Relaxed surfaces of Rb2Mg7Mo12O32 (R-3m)

Miller indices refer to the conventional cell with roughly a = 5.8 Å, c = 65.9 Å. A slab's termination, or an adsorbate's site, needn't be the most stable one. Unless it was free, the lattice is the bulk crystal's, which may come from another functional.

A (0001) slab (7 Mg, 12 Mo, 32 O and 2 Rb atoms), relaxed in r2SCAN:
53
Lattice="5.7824 0 0 -2.8912 5.0077 0 0 0 37.6808" pbc="T T F"
Rb 0 0 8.159
O 0 1.725 10.063
O -1.397 4.145 10.063
O 1.397 4.145 10.063
O 2.891 1.669 10.236
Mo -1.267 2.607 11.229
Mo 1.267 2.607 11.229
Mo 0 4.802 11.229
O 1.568 0.905 12.415
O 4.215 0.905 12.415
O 2.891 3.197 12.415
O 0 3.338 12.698
Mg 0 0 13.042
Mg 2.891 1.669 13.835
Mg 0 3.338 14.645
O 0 0 15
O 2.891 0.146 15.255
O 1.572 2.431 15.255
O 4.21 2.431 15.255
Mo 1.275 0.736 16.457
Mo 4.507 0.736 16.457
Mo 2.891 3.535 16.457
O 2.891 1.669 17.397
O 0 1.684 17.586
O -1.433 4.166 17.586
O 1.433 4.166 17.586
Mg 0 3.338 18.84
O -1.433 2.511 20.094
O 1.433 2.511 20.094
O 0 4.993 20.094
O 0 0 20.284
Mo 1.616 0.933 21.224
Mo 4.167 0.933 21.224
Mo 2.891 3.142 21.224
O 0 1.523 22.426
O -1.572 4.246 22.426
O 1.572 4.246 22.426
O 2.891 1.669 22.681
Mg 0 3.338 23.036
Mg 0 0 23.846
Mg 2.891 1.669 24.638
O 0 3.338 24.983
O 1.323 0.764 25.266
O 4.459 0.764 25.266
O 2.891 3.48 25.266
Mo 0 1.875 26.452
Mo -1.267 4.07 26.452
Mo 1.267 4.07 26.452
O 0 0 27.445
O -1.397 2.532 27.618
O 1.397 2.532 27.618
O 0 4.952 27.618
Rb 2.891 1.669 29.522

A (01-18) slab (21 Mg, 36 Mo, 96 O and 6 Rb atoms), relaxed in r2SCAN:
159
Lattice="5.7824 0 0 0 25.7793 0 0 0 28.8137" pbc="T T F"
Rb 2.891 18.946 8.452
Mg 0 2.582 8.612
O 1.361 4.081 8.608
O 4.421 4.081 8.608
O 2.891 15.952 8.745
O 0 13.43 8.948
O 2.891 13.152 8.951
O 1.643 24.13 8.956
O 4.139 24.13 8.956
Mg 2.891 25.665 9.043
O 1.572 1.512 9.114
O 4.21 1.512 9.114
Mo 2.891 3.254 9.052
O 0 6.883 9.129
O 2.891 9.643 9.145
O 0 10.001 9.063
O 0 15.913 9.146
O 1.509 21.273 9.202
O 4.274 21.273 9.202
Mo 1.23 8.429 9.302
Mo 4.553 8.429 9.302
Mo 1.541 14.664 9.347
Mo 4.241 14.664 9.347
O 2.891 7.114 9.407
Mo 2.891 22.671 9.38
Mg 0 24.089 9.862
Mg 0 5.07 10.017
Mg 0 11.752 9.961
O 0 3.029 10.799
O 2.891 2.895 10.95
Mo 2.891 13.417 10.992
O 2.891 0.292 11.09
Mg 2.891 10.319 11.098
Mo 1.613 21.368 11.127
Mo 4.17 21.368 11.127
O 0 25.732 11.08
Mo 1.277 1.559 11.18
Mo 4.505 1.559 11.18
O 1.581 8.537 11.213
O 4.202 8.537 11.213
O 1.518 11.823 11.237
O 4.264 11.823 11.237
O 1.527 14.903 11.177
O 4.255 14.903 11.177
O 2.891 19.911 11.208
O 0 22.707 11.261
O 1.43 5.626 11.392
O 4.352 5.626 11.392
O 0 20.039 11.45
O 2.891 22.993 11.351
Mo 2.891 6.913 11.47
Rb 2.891 17.332 11.607
Mg 0 8.618 12.301
Mg 2.891 24.616 12.332
Rb 0 16.151 12.989
Mo 0 0.481 13.081
O 1.446 1.792 13.096
O 4.336 1.792 13.096
O 2.891 13.193 13.099
O 0 10.272 13.217
O 2.891 10.565 13.179
O 0 13.366 13.227
O 1.325 21.488 13.243
O 4.457 21.488 13.243
Mo 1.612 5.78 13.346
Mo 4.171 5.78 13.346
Mo 1.265 11.9 13.341
Mo 4.517 11.9 13.341
Mg 0 23.064 13.279
O 1.321 24.701 13.424
O 4.461 24.701 13.424
O 0 7.1 13.451
O 2.891 7.406 13.47
O 1.403 18.559 13.54
O 4.379 18.559 13.54
O 2.891 4.329 13.589
O 0 4.496 13.647
Mo 0 19.894 13.577
Mg 2.891 21.506 14.343
Mg 2.891 2.433 14.407
Mg 2.891 9.14 14.471
O 0 0.371 15.167
O 2.891 0.538 15.225
Mo 0 10.752 15.236
O 1.403 12.087 15.273
O 4.379 12.087 15.273
O 2.891 23.24 15.344
O 1.321 5.945 15.39
O 4.461 5.945 15.39
O 0 23.546 15.363
Mg 0 7.582 15.535
Mo 1.265 18.746 15.473
Mo 4.517 18.746 15.473
Mo 1.612 24.866 15.468
Mo 4.171 24.866 15.468
O 1.325 9.157 15.571
O 4.457 9.157 15.571
O 0 17.279 15.587
O 2.891 20.081 15.634
O 0 20.374 15.596
O 1.446 3.074 15.718
O 4.336 3.074 15.718
Mo 0 4.385 15.733
O 2.891 17.453 15.714
Rb 0 14.495 15.824
Mg 2.891 6.03 16.481
Mg 0 22.028 16.513
Rb 2.891 13.313 17.207
Mo 2.891 23.732 17.344
O 0 10.606 17.364
O 1.43 25.02 17.422
O 4.352 25.02 17.422
O 2.891 7.652 17.463
Mo 1.277 3.308 17.634
Mo 4.505 3.308 17.634
O 0 7.938 17.553
O 2.891 10.735 17.606
O 1.527 15.743 17.637
O 4.255 15.743 17.637
O 1.518 18.823 17.576
O 4.264 18.823 17.576
O 1.581 22.109 17.601
O 4.202 22.109 17.601
O 2.891 4.575 17.724
O 0 4.914 17.734
Mo 1.613 9.277 17.687
Mo 4.17 9.277 17.687
Mg 2.891 20.326 17.716
Mo 2.891 17.229 17.822
O 2.891 1.971 17.864
O 0 1.838 18.014
Mg 0 25.576 18.797
Mg 0 18.894 18.853
Mg 0 6.556 18.952
Mo 2.891 7.975 19.434
O 2.891 23.531 19.407
Mo 1.541 15.982 19.467
Mo 4.241 15.982 19.467
Mo 1.23 22.216 19.511
Mo 4.553 22.216 19.511
O 1.509 9.373 19.611
O 4.274 9.373 19.611
O 1.572 3.354 19.7
O 4.21 3.354 19.7
O 0 14.733 19.667
O 2.891 21.003 19.669
O 0 23.763 19.684
Mo 2.891 1.613 19.761
Mg 2.891 4.981 19.771
O 0 20.645 19.75
O 1.643 6.516 19.857
O 4.139 6.516 19.857
O 0 17.216 19.866
O 2.891 17.493 19.863
O 2.891 14.694 20.069
O 1.361 0.786 20.206
O 4.421 0.786 20.206
Mg 0 2.284 20.202
Rb 2.891 11.699 20.362

A (10-17) slab (21 Mg, 36 Mo, 96 O and 6 Rb atoms), relaxed in r2SCAN with the first 65 atoms held:
159
Lattice="5.7824 0 0 -2.8912 24.9555 0 0 0 29.6704" pbc="T T F"
Mg 2.891 7.18 12.375
O -1.572 15.976 12.354
O 1.572 15.976 12.354
O 2.891 10.553 12.46
O 0 10.392 12.562
Mo 0 20.643 12.565
Mo 2.891 3.476 12.68
O 2.891 13.727 12.684
O 0 13.566 12.786
O 1.319 8.143 12.892
O 4.464 8.143 12.892
Mg 0 16.94 12.871
O 2.891 5.459 13.287
O 0 5.275 13.543
Mg 2.891 19.138 13.595
O 2.891 22.589 13.723
O 1.497 2.745 13.814
O 4.285 2.745 13.814
Mo 1.616 9.999 13.826
Mo 4.167 9.999 13.826
O 0 22.389 13.761
Mo 2.891 15.431 13.892
Rb 0 0.483 14.034
O -1.324 20.115 14.101
O 1.324 20.115 14.101
Mg 0 7.246 14.229
O 2.891 17.408 14.512
Mo 1.623 4.505 14.621
Mo 4.159 4.505 14.621
O 1.433 11.736 14.692
O 4.35 11.736 14.692
Mg 0 13.232 14.835
O 0 17.251 14.76
O 0 9.213 14.91
O -1.433 14.728 14.979
O 1.433 14.728 14.979
Mo -1.623 21.959 15.049
Mo 1.623 21.959 15.049
O 2.891 9.056 15.159
Mg 0 19.218 15.441
Rb 2.891 1.026 15.636
O 1.324 6.349 15.569
O 4.458 6.349 15.569
Mo 2.891 11.033 15.778
Mo -1.616 16.465 15.844
Mo 1.616 16.465 15.844
O 2.891 3.875 15.947
O 0 4.075 15.909
O -1.497 23.719 15.856
O 1.497 23.719 15.856
Mg 2.891 7.327 16.075
O 0 21.189 16.127
O 2.891 21.005 16.384
Mg 0 9.525 16.8
O -1.319 18.321 16.779
O 1.319 18.321 16.779
O 0 12.898 16.884
O 2.891 12.737 16.987
Mo 2.891 22.988 16.99
Mo 0 5.821 17.105
O 0 16.072 17.109
O 2.891 15.911 17.211
O 1.572 10.488 17.317
O 4.21 10.488 17.317
Mg 2.891 19.284 17.296
O -0.052 8.129 8.019
Mg -0.047 4.945 8.087
Mo -0.029 1.172 8.354
O 2.824 8.416 8.491
O 1.463 5.895 8.596
O 4.254 5.904 8.623
O -0.016 3.129 8.742
Rb -0.152 22.757 8.926
O 2.872 2.884 9.138
O 1.403 0.353 9.195
O 4.314 0.353 9.176
O 0.141 20.083 9.17
Mo 1.287 7.685 9.277
Mg 0.039 16.643 9.324
Mo 4.429 7.693 9.418
O 2.907 20.207 9.529
Mg 2.869 4.968 9.681
O 1.552 17.687 9.788
O -1.364 17.759 9.799
O -0.018 14.868 9.974
O 1.177 9.836 10.145
Mo 1.295 2.193 10.181
Mo 4.454 2.194 10.181
O 4.411 9.635 10.271
O 2.88 14.85 10.331
Mo 1.443 19.437 10.399
O 2.881 6.936 10.518
Mg 2.851 10.819 10.49
O 4.148 12.319 10.538
Mo -1.191 19.54 10.615
O 0.036 6.728 10.689
Mo -0.036 11.39 10.769
O 1.599 12.35 10.757
Mg 3.002 16.82 10.891
O 1.545 3.979 11.131
O 4.221 3.982 11.128
Rb 2.742 23.463 11.146
Mo 0 8.637 11.329
Mo -1.281 14.117 11.349
O -1.222 21.425 11.313
O -0.017 1.456 11.449
Mo 1.26 14.152 11.381
O 2.88 1.719 11.468
Mg -0.005 5.019 11.621
O 1.536 21.064 11.636
O 3.044 18.808 11.703
O 0.225 18.69 11.979
O 0.227 7.774 17.691
O 1.538 5.401 18.034
O 3.047 7.656 17.967
Mg -0.005 21.446 18.049
O 2.879 0.053 18.221
O 2.885 24.746 18.202
Mo -1.248 12.324 18.295
Mo 1.293 12.33 18.314
Mo 0.001 17.828 18.341
O 4.563 5.039 18.358
Rb 2.745 3.002 18.524
O -1.558 22.482 18.545
O 1.548 22.485 18.536
Mg 3.005 9.641 18.779
O -1.589 14.118 18.918
Mo 0.048 15.073 18.9
O -0.039 19.736 18.981
Mo 4.594 6.924 19.056
O 1.643 14.14 19.126
Mg 2.937 15.645 19.18
O 2.899 19.53 19.152
Mo 1.446 7.025 19.27
O 2.929 11.613 19.339
O 1.376 16.83 19.397
O -1.169 16.624 19.527
Mo -1.322 24.271 19.491
Mo 1.301 24.27 19.489
O 0.037 11.596 19.696
O 4.424 8.707 19.871
O 1.557 8.775 19.883
Mg 2.905 21.496 19.99
O 2.91 6.256 20.141
Mo 1.354 18.771 20.25
Mg 0.046 9.82 20.347
Mo -1.287 18.778 20.395
O 1.43 1.156 20.497
O 4.301 1.155 20.474
O 0.144 6.38 20.5
O 2.88 23.58 20.533
Rb -0.147 3.707 20.744
O -0.009 23.335 20.928
O 1.523 20.561 21.048
O -1.468 20.568 21.074
O 2.958 18.046 21.178
Mo 2.871 0.336 21.317
Mg 0.042 21.519 21.583
O 0.052 18.337 21.651

A (01-18) slab (21 Mg, 36 Mo, 96 O and 6 Rb atoms), relaxed in r2SCAN with the first 69 atoms held:
159
Lattice="5.7824 0 0 0 25.7793 0 0 0 31.0996" pbc="T T F"
O 1.567 11.784 12.513
O 4.215 11.784 12.513
O 0 19.997 12.526
O 1.433 5.672 12.624
O 4.35 5.672 12.624
Mo 2.891 6.965 12.67
Rb 2.891 17.168 12.764
Mg 0 8.616 13.44
Mg 2.891 24.624 13.376
Mo 0 0.495 14.147
Rb 0 16.072 14.052
O 1.459 1.788 14.192
O 4.324 1.788 14.192
O 2.891 13.243 14.29
O 1.324 21.456 14.303
O 4.458 21.456 14.303
O 0 10.282 14.449
O 0 13.378 14.442
Mg 0 23.066 14.385
O 2.891 10.596 14.475
O 1.319 24.674 14.469
O 4.464 24.674 14.469
Mo 1.616 5.821 14.559
Mo 4.167 5.821 14.559
Mo 1.268 11.917 14.583
Mo 4.514 11.917 14.583
O 1.394 18.518 14.592
O 4.389 18.518 14.592
Mo 0 19.867 14.638
O 0 7.155 14.677
O 2.891 7.448 14.684
O 2.891 4.364 14.785
O 0 4.534 14.87
Mg 2.891 21.523 15.402
Mg 2.891 2.433 15.55
Mg 2.891 9.123 15.698
O 0 0.333 16.229
O 2.891 0.503 16.315
O 2.891 23.197 16.416
O 0 23.491 16.422
Mo 0 10.779 16.462
O 1.394 12.128 16.507
O 4.389 12.128 16.507
Mo 1.268 18.729 16.517
Mo 4.514 18.729 16.517
Mo 1.616 24.825 16.54
Mo 4.167 24.825 16.54
O 1.319 5.971 16.631
O 4.464 5.971 16.631
O 2.891 20.049 16.625
Mg 0 7.58 16.715
O 0 17.267 16.657
O 0 20.364 16.651
O 1.324 9.19 16.797
O 4.458 9.19 16.797
O 2.891 17.403 16.809
O 1.459 3.078 16.907
O 4.324 3.078 16.907
Mo 0 4.371 16.953
Rb 0 14.574 17.048
Mg 2.891 6.022 17.723
Mg 0 22.03 17.66
Rb 2.891 13.478 18.335
Mo 2.891 23.681 18.43
O 1.433 24.974 18.476
O 4.35 24.974 18.476
O 0 10.649 18.574
O 1.567 18.862 18.586
O 4.215 18.862 18.586
O 0 22.739 7.709
O 0 0.028 8.001
O 2.891 25.409 8.068
Mo 1.228 24.186 8.175
Mo 4.554 24.186 8.175
Rb 0 20.175 8.3
O 2.891 22.821 8.261
Mg 0 1.617 9.114
O 1.432 4.293 9.824
O 4.351 4.293 9.824
Mg 2.891 0.093 10.061
O 1.588 24.148 10.098
O 4.194 24.148 10.098
O 1.552 1.594 10.236
O 4.23 1.594 10.236
Mo 2.891 3.395 10.177
O 2.891 9.736 10.335
O 0 10.13 10.279
O 1.471 21.194 10.281
O 4.311 21.194 10.281
O 0 6.974 10.392
Mo 2.891 22.492 10.356
Mo 1.232 8.516 10.486
Mo 4.55 8.516 10.486
O 2.891 7.194 10.621
Mg 0 5.057 11.152
Mg 0 24.138 11.167
Mg 0 11.703 11.408
O 1.502 14.581 11.965
O 4.281 14.581 11.965
O 0 0.031 12.129
O 2.891 0.33 12.148
O 2.891 2.975 12.063
O 0 3.122 12.075
Mo 1.628 21.319 12.223
Mo 4.154 21.319 12.223
Mo 1.261 1.648 12.265
Mo 4.521 1.648 12.265
Mg 2.891 10.294 12.335
O 2.891 19.86 12.347
O 1.597 8.606 12.42
O 4.185 8.606 12.42
Mo 2.891 13.609 12.358
O 0 22.65 12.35
O 2.891 22.955 12.367
O 2.891 7.69 18.733
O 0 7.996 18.75
Mo 2.891 17.037 18.742
O 1.597 22.04 18.68
O 4.185 22.04 18.68
Mo 1.261 3.219 18.834
Mo 4.521 3.219 18.834
O 2.891 10.785 18.753
Mg 2.891 20.352 18.765
Mo 1.628 9.326 18.876
Mo 4.154 9.326 18.876
O 0 1.745 19.025
O 2.891 1.892 19.037
O 2.891 4.536 18.952
O 0 4.835 18.971
O 1.502 16.065 19.134
O 4.281 16.065 19.134
Mg 0 18.943 19.692
Mg 0 6.508 19.933
Mg 0 25.589 19.948
O 2.891 23.451 20.479
Mo 1.232 22.13 20.613
Mo 4.55 22.13 20.613
Mo 2.891 8.154 20.743
O 0 23.672 20.708
O 1.471 9.452 20.819
O 4.311 9.452 20.819
O 0 20.516 20.821
O 2.891 20.91 20.764
Mo 2.891 1.471 20.923
O 1.552 3.272 20.864
O 4.23 3.272 20.864
Mg 2.891 4.774 21.039
O 1.588 6.497 21.002
O 4.194 6.497 21.002
O 1.432 0.574 21.276
O 4.351 0.574 21.276
Mg 0 3.249 21.985
O 2.891 7.825 22.839
Rb 0 10.471 22.799
Mo 1.228 6.46 22.925
Mo 4.554 6.46 22.925
O 2.891 5.236 23.031
O 0 4.838 23.098
O 0 7.907 23.39

A (01-18) slab (35 Mg, 60 Mo, 160 O and 10 Rb atoms), relaxed in r2SCAN with the first 69 atoms held:
265
Lattice="5.7824 0 0 0 25.7793 0 0 0 39.6665" pbc="T T F"
O 1.324 9.19 16.797
O 4.458 9.19 16.797
O 2.891 17.403 16.809
O 1.459 3.078 16.907
O 4.324 3.078 16.907
Mo 0 4.371 16.953
Rb 0 14.574 17.048
Mg 2.891 6.022 17.723
Mg 0 22.03 17.66
Rb 2.891 13.478 18.335
Mo 2.891 23.681 18.43
O 1.433 24.974 18.476
O 4.35 24.974 18.476
O 0 10.649 18.574
O 1.567 18.862 18.586
O 4.215 18.862 18.586
O 2.891 7.688 18.732
O 2.891 10.784 18.726
Mg 2.891 20.472 18.668
Mo 1.275 3.227 18.843
Mo 4.507 3.227 18.843
O 0 8.002 18.758
O 1.572 22.08 18.752
O 4.21 22.08 18.752
Mo 1.623 9.323 18.866
Mo 4.159 9.323 18.866
O 1.497 15.924 18.876
O 4.285 15.924 18.876
Mo 2.891 17.273 18.921
O 2.891 4.561 18.961
O 0 4.854 18.967
O 0 1.77 19.068
O 2.891 1.94 19.154
Mg 0 18.929 19.685
Mg 0 25.619 19.833
Mg 0 6.529 19.981
O 2.891 23.518 20.513
O 0 23.688 20.598
Mo 2.891 8.185 20.745
O 0 20.603 20.699
O 2.891 20.897 20.706
O 1.497 9.534 20.791
O 4.285 9.534 20.791
Mo 1.623 16.135 20.8
Mo 4.159 16.135 20.8
Mo 1.275 22.231 20.824
Mo 4.507 22.231 20.824
O 1.572 3.377 20.915
O 4.21 3.377 20.915
O 2.891 14.673 20.941
O 0 17.455 20.908
O 2.891 17.77 20.934
Mg 2.891 4.986 20.998
O 1.567 6.596 21.08
O 4.215 6.596 21.08
O 0 14.809 21.093
O 1.433 0.484 21.191
O 4.35 0.484 21.191
Mo 2.891 1.777 21.237
Rb 2.891 11.98 21.331
Mg 2.891 19.436 21.943
Mg 0 3.428 22.007
Rb 0 10.884 22.619
Mo 0 21.087 22.713
O 1.459 22.38 22.759
O 4.324 22.38 22.759
O 2.891 8.055 22.857
O 1.324 16.268 22.87
O 4.458 16.268 22.87
O 0 22.93 7.681
O 0 0.207 8.066
O 2.891 25.581 8.119
Rb 0 20.37 8.218
Mo 1.228 24.36 8.196
Mo 4.555 24.36 8.196
O 2.891 22.987 8.251
Mg 0 1.804 9.197
O 1.42 4.317 9.842
O 4.363 4.317 9.842
Mg 2.891 0.191 10.126
O 1.588 24.261 10.117
O 4.195 24.261 10.117
O 1.473 21.301 10.241
O 4.309 21.301 10.241
O 1.55 1.674 10.324
O 4.232 1.674 10.324
Mo 2.891 3.451 10.25
O 0 10.203 10.343
Mo 2.891 22.601 10.341
O 0 7.046 10.417
O 2.891 9.813 10.402
Mo 1.231 8.586 10.547
Mo 4.552 8.586 10.547
O 2.891 7.264 10.659
Mg 0 5.115 11.16
Mg 0 24.235 11.188
Mg 0 11.8 11.43
O 1.51 14.649 11.965
O 4.273 14.649 11.965
O 2.891 3.043 12.145
O 0 0.099 12.194
O 2.891 0.405 12.21
O 0 3.188 12.159
Mo 1.625 21.397 12.19
Mo 4.157 21.397 12.19
Mo 1.259 1.713 12.349
Mo 4.523 1.713 12.349
Rb 2.891 17.362 12.34
O 2.891 19.947 12.286
O 0 22.719 12.339
Mg 2.891 10.378 12.373
Mo 2.891 13.699 12.442
O 2.891 23.03 12.358
O 1.596 8.654 12.479
O 4.186 8.654 12.479
O 0 20.055 12.473
O 1.425 5.722 12.611
O 4.357 5.722 12.611
O 1.546 11.902 12.557
O 4.236 11.902 12.557
Mo 2.891 6.996 12.703
Mg 2.891 24.681 13.393
Mg 0 8.642 13.521
Rb 0 16.067 13.879
Mo 0 0.528 14.217
O 1.451 1.812 14.291
O 4.332 1.812 14.291
O 1.327 21.471 14.265
O 4.455 21.471 14.265
O 2.891 13.306 14.382
Mg 0 23.078 14.384
O 0 10.315 14.463
O 2.891 10.64 14.485
O 0 13.415 14.494
O 1.398 18.519 14.548
O 4.384 18.519 14.548
O 1.317 24.694 14.483
O 4.466 24.694 14.483
Mo 1.616 5.819 14.568
Mo 4.166 5.819 14.568
Mo 1.258 11.938 14.596
Mo 4.524 11.938 14.596
Mo 0 19.872 14.594
O 0 7.153 14.698
O 2.891 7.444 14.716
O 2.891 4.361 14.785
O 0 4.534 14.871
Mg 2.891 21.524 15.376
Mg 2.891 2.439 15.597
Mg 2.891 9.146 15.692
O 0 0.332 16.277
O 2.891 0.5 16.339
O 2.891 23.193 16.413
O 0 23.49 16.423
Mo 0 10.79 16.483
O 1.393 12.126 16.533
O 4.39 12.126 16.533
Mo 1.269 18.727 16.484
Mo 4.513 18.727 16.484
Mo 1.617 24.821 16.55
Mo 4.166 24.821 16.55
O 1.318 5.966 16.635
O 4.464 5.966 16.635
O 0 17.265 16.615
O 2.891 20.048 16.606
O 0 20.367 16.61
Mg 0 7.578 16.727
Mg 0 17.879 22.94
O 1.318 19.492 23.032
O 4.464 19.492 23.032
Mo 1.617 0.637 23.117
Mo 4.166 0.637 23.117
O 0 5.09 23.056
O 2.891 5.41 23.061
O 0 8.192 23.051
O 1.393 13.332 23.133
O 4.39 13.332 23.133
O 0 1.968 23.244
Mo 1.269 6.731 23.183
Mo 4.513 6.731 23.183
Mo 0 14.667 23.184
O 2.891 2.265 23.254
O 2.891 24.958 23.328
O 0 25.126 23.39
Mg 2.891 16.312 23.974
Mg 2.891 23.018 24.069
Mg 2.891 3.934 24.29
O 0 20.924 24.796
O 2.891 21.096 24.881
O 2.891 18.014 24.95
O 0 18.305 24.968
Mo 0 5.586 25.072
O 1.398 6.938 25.119
O 4.384 6.938 25.119
Mo 1.258 13.52 25.07
Mo 4.524 13.52 25.07
Mo 1.616 19.639 25.099
Mo 4.166 19.639 25.099
O 1.317 0.764 25.184
O 4.466 0.764 25.184
O 0 12.043 25.173
O 2.891 14.817 25.182
O 0 15.143 25.204
Mg 0 2.38 25.282
O 2.891 12.152 25.285
O 1.327 3.986 25.401
O 4.455 3.986 25.401
O 1.451 23.645 25.376
O 4.332 23.645 25.376
Mo 0 24.93 25.449
Rb 0 9.391 25.788
Mg 0 16.816 26.146
Mg 2.891 0.777 26.273
Mo 2.891 18.462 26.964
O 1.546 13.556 27.109
O 4.236 13.556 27.109
O 1.425 19.736 27.055
O 4.357 19.736 27.055
O 0 5.402 27.194
Mo 2.891 11.759 27.224
O 1.596 16.804 27.187
O 4.186 16.804 27.187
O 2.891 2.427 27.309
O 0 2.739 27.327
Rb 2.891 8.096 27.326
Mg 2.891 15.08 27.293
Mo 1.259 23.745 27.317
Mo 4.523 23.745 27.317
O 2.891 5.511 27.38
Mo 1.625 4.06 27.477
Mo 4.157 4.06 27.477
O 0 22.27 27.508
O 2.891 22.415 27.522
O 2.891 25.053 27.457
O 0 25.359 27.472
O 1.51 10.809 27.701
O 4.273 10.809 27.701
Mg 0 13.657 28.236
Mg 0 1.223 28.479
Mg 0 20.342 28.507
O 2.891 18.194 29.008
Mo 1.231 16.872 29.12
Mo 4.552 16.872 29.12
O 0 18.412 29.25
Mo 2.891 2.857 29.326
O 0 15.255 29.323
O 2.891 15.644 29.265
O 1.55 23.784 29.343
O 4.232 23.784 29.343
O 1.473 4.157 29.425
O 4.309 4.157 29.425
Mo 2.891 22.007 29.416
O 1.588 1.197 29.549
O 4.195 1.197 29.549
Mg 2.891 25.267 29.541
O 1.42 21.141 29.825
O 4.363 21.141 29.825
Mg 0 23.654 30.47
O 2.891 2.471 31.416
Rb 0 5.088 31.449
Mo 1.228 1.098 31.47
Mo 4.555 1.098 31.47
O 2.891 25.656 31.547
O 0 25.25 31.6
O 0 2.528 31.986

A (01-15) slab (21 Mg, 36 Mo, 96 O and 6 Rb atoms), relaxed in r2SCAN:
159
Lattice="5.7824 0 0 2.8912 23.5776 0 0 0 29.6161" pbc="T T F"
O 5.782 9.536 7.734
O 5.782 6.464 7.78
O 2.891 9.141 7.844
Mo 1.229 7.947 8.097
Mo 4.554 7.947 8.097
O 2.891 6.587 8.353
O 5.782 19.809 8.475
Rb 5.782 4.008 8.572
Mg 5.782 11.288 8.599
O 2.891 19.408 8.578
O 4.352 23.507 8.846
O 7.213 23.507 8.846
O 4.36 13.883 8.866
O 7.205 13.883 8.866
Mo 4.56 18.242 8.895
Mo 7.005 18.242 8.895
O 5.782 16.687 8.968
O 2.891 16.935 9.204
Mg 5.782 21.854 9.156
Mo 2.891 13.08 9.391
O 1.552 11.33 9.73
O 4.231 11.33 9.73
Mg 2.891 9.829 9.767
Mo 2.891 23.097 9.768
O 1.589 8.118 10.011
O 4.194 8.118 10.011
Mg 5.782 14.889 10.031
Rb 2.891 2.149 10.351
O 4.256 21.556 10.44
O 7.308 21.556 10.44
Mo 2.891 6.502 10.476
Mg 2.891 20.123 10.504
O 1.486 5.176 10.575
O 4.296 5.176 10.575
O 4.197 18.53 10.798
O 7.368 18.53 10.798
Mg 5.782 8.284 11.069
O 2.891 12.968 11.322
O 5.782 13.109 11.307
Mo 2.891 16.96 11.27
O 4.362 15.693 11.392
O 7.203 15.693 11.392
Mo 4.524 11.683 11.727
Mo 7.041 11.683 11.727
O 5.782 10.06 11.83
O 2.891 10.364 11.793
Mg 5.782 18.73 11.827
O 2.891 23.324 11.798
O 5.782 23.456 11.876
O 5.782 6.944 12.418
O 2.891 7.25 12.399
Mo 4.517 22.057 12.379
Mo 7.048 22.057 12.379
Mo 1.624 5.605 12.495
Mo 4.158 5.605 12.495
O 5.782 20.453 12.631
O 2.891 20.773 12.555
O 2.891 4.167 12.795
O 5.782 4.355 13
Mg 2.891 9.05 13.19
O 5.782 17.458 13.242
O 2.891 17.748 13.184
Mo 4.168 16.124 13.303
Mo 7.397 16.124 13.303
O 4.333 12.1 13.623
O 7.232 12.1 13.623
O 2.891 14.72 13.746
Mo 5.782 10.818 13.76
O 5.782 14.902 13.793
Rb 2.891 1.638 13.9
Mg 2.891 19.541 14.009
O 4.398 22.67 14.235
O 7.167 22.67 14.235
O 1.326 9.277 14.283
O 4.457 9.277 14.283
Mg 5.782 7.661 14.404
O 1.335 6.059 14.515
O 4.447 6.059 14.515
Mo 5.782 21.347 14.476
Mg 2.891 12.942 14.808
Mo 5.782 4.537 15.141
O 4.447 19.825 15.101
O 7.118 19.825 15.101
Mg 5.782 18.222 15.213
O 4.457 16.607 15.333
O 7.108 16.607 15.333
O 1.384 3.214 15.381
O 4.398 3.214 15.381
Mg 2.891 6.342 15.607
Rb 5.782 0.668 15.716
O 5.782 10.981 15.823
O 2.891 11.164 15.87
Mo 5.782 15.066 15.856
O 4.333 13.784 15.994
O 7.232 13.784 15.994
Mo 1.615 9.76 16.313
Mo 4.168 9.76 16.313
O 2.891 8.135 16.432
O 5.782 8.425 16.374
Mg 2.891 16.833 16.427
O 5.782 21.528 16.616
O 2.891 21.717 16.821
O 5.782 5.431 16.985
O 2.891 5.11 17.061
Mo 4.158 20.278 17.121
Mo 7.406 20.278 17.121
Mo 1.265 3.826 17.238
Mo 4.517 3.826 17.238
O 2.891 18.634 17.217
O 5.782 18.94 17.198
O 5.782 2.427 17.74
O 2.891 2.56 17.818
Mg 5.782 7.154 17.789
O 2.891 15.519 17.824
O 5.782 15.823 17.786
Mo 4.524 14.201 17.889
Mo 7.041 14.201 17.889
O 1.421 10.19 18.224
O 4.362 10.19 18.224
Mo 2.891 8.924 18.346
O 5.782 12.775 18.31
O 2.891 12.916 18.294
Mg 5.782 17.599 18.547
O 1.586 7.353 18.818
O 4.197 7.353 18.818
O 4.296 20.708 19.042
O 7.268 20.708 19.042
Mg 2.891 5.761 19.112
Mo 2.891 19.382 19.14
O 1.526 4.327 19.176
O 4.256 4.327 19.176
Rb 5.782 0.157 19.265
Mg 5.782 10.994 19.585
O 4.194 17.766 19.605
O 7.371 17.766 19.605
Mo 2.891 2.787 19.848
Mg 2.891 16.055 19.85
O 4.231 14.554 19.886
O 7.334 14.554 19.886
Mo 2.891 12.804 20.225
O 2.891 8.949 20.412
Mg 5.782 4.03 20.46
O 5.782 9.197 20.648
Mo 1.222 7.642 20.721
Mo 4.56 7.642 20.721
O 4.36 12.001 20.75
O 7.205 12.001 20.75
O 1.431 2.377 20.77
O 4.352 2.377 20.77
O 2.891 6.476 21.038
Mg 5.782 14.595 21.017
Rb 5.782 21.876 21.044
O 5.782 6.075 21.142
O 2.891 19.296 21.263
Mo 4.554 17.937 21.519
Mo 7.011 17.937 21.519
O 2.891 16.742 21.772
O 5.782 19.42 21.836
O 5.782 16.347 21.883
